Relaxed point defects in GdZrCu4Si4 (P4/mmm)

Each is one defect in a periodic cell, named by the atoms that it adds and removes. Nearby atoms may have rearranged, and its site needn't be the most stable one. Unless it was free, the lattice is the bulk crystal's, which may come from another functional.

One interstitial Ne atom (Cu32Gd8NeSi32Zr8), relaxed in r2SCAN with the lattice free:
81
Lattice="-7.8012 -7.8038 -0.054 -7.7905 7.7934 0.0018 -3.929 3.8601 -10.0274" pbc="T T T"
Gd -7.839 -0.053 -10.04
Si -9.798 -2.013 -8.921
Si -13.676 1.9 -8.928
Si -9.774 1.94 -8.891
Si -5.899 1.888 -8.861
Si -13.635 5.804 -8.891
Si -9.777 5.801 -8.884
Si -5.964 5.805 -8.923
Si -9.773 9.614 -8.923
Cu -11.947 -1.998 -7.632
Cu -13.719 -0.049 -7.581
Cu -9.782 0.06 -7.557
Cu -15.624 1.855 -7.581
Cu -17.573 3.628 -7.634
Cu -15.512 5.796 -7.556
Cu -5.89 -0.057 -7.495
Cu -11.736 1.925 -7.545
Cu -7.843 1.896 -7.493
Cu -13.649 3.841 -7.547
Cu -9.783 3.864 -7.513
Cu -5.96 3.855 -7.548
Cu -11.713 5.795 -7.51
Cu -7.852 5.803 -7.496
Cu -9.775 7.726 -7.497
Cu -11.723 9.62 -7.546
Ne -9.958 -2.186 -6.362
Si -11.779 -0.017 -6.235
Si -4.039 3.748 -6.248
Si -15.589 3.795 -6.238
Si -11.722 3.855 -6.207
Si -7.851 3.854 -6.192
Si -11.724 7.728 -6.191
Si -7.83 7.748 -6.183
Si -7.842 -0.057 -6.149
Zr -13.666 1.911 -5.088
Zr -9.772 1.925 -5.035
Zr -5.885 1.902 -5.049
Zr -13.654 5.807 -5.035
Zr -9.763 5.816 -5.044
Zr -5.859 5.815 -5.041
Zr -9.764 9.721 -5.042
Zr -9.621 -1.824 -4.319
Si -11.696 -3.909 -3.978
Si -7.774 -3.934 -3.907
Si -15.601 -0.021 -3.938
Si -11.723 0.017 -3.901
Si -3.895 -0.017 -3.898
Si -11.698 3.883 -3.908
Si -7.804 3.895 -3.897
Si -7.744 0.044 -3.816
Cu -9.756 -3.98 -2.587
Cu -11.769 -1.969 -2.586
Cu -13.667 -0.006 -2.608
Cu -5.8 -0.005 -2.557
Cu -15.585 1.914 -2.611
Cu -3.912 1.941 -2.608
Cu -11.714 1.958 -2.583
Cu -7.793 1.989 -2.558
Cu -13.623 3.866 -2.583
Cu -9.752 3.911 -2.593
Cu -5.847 3.877 -2.606
Cu -11.67 5.829 -2.594
Cu -7.815 5.836 -2.584
Cu -9.745 7.767 -2.582
Cu -7.659 -1.978 -2.504
Cu -9.765 0.132 -2.5
Si -9.739 -1.951 -1.307
Si -5.789 -1.966 -1.205
Si -13.651 1.93 -1.231
Si -1.963 1.913 -1.233
Si -9.753 2.001 -1.204
Si -5.838 1.95 -1.217
Si -9.748 5.833 -1.205
Si -5.878 5.826 -1.232
Gd -7.787 0.001 -0.051
Gd -3.905 3.884 -0.051
Gd -7.8 -3.919 -0.04
Gd -11.706 -0.011 -0.039
Gd -3.907 -0.009 -0.041
Gd -7.797 3.882 -0.041
Gd -7.803 7.779 0.002
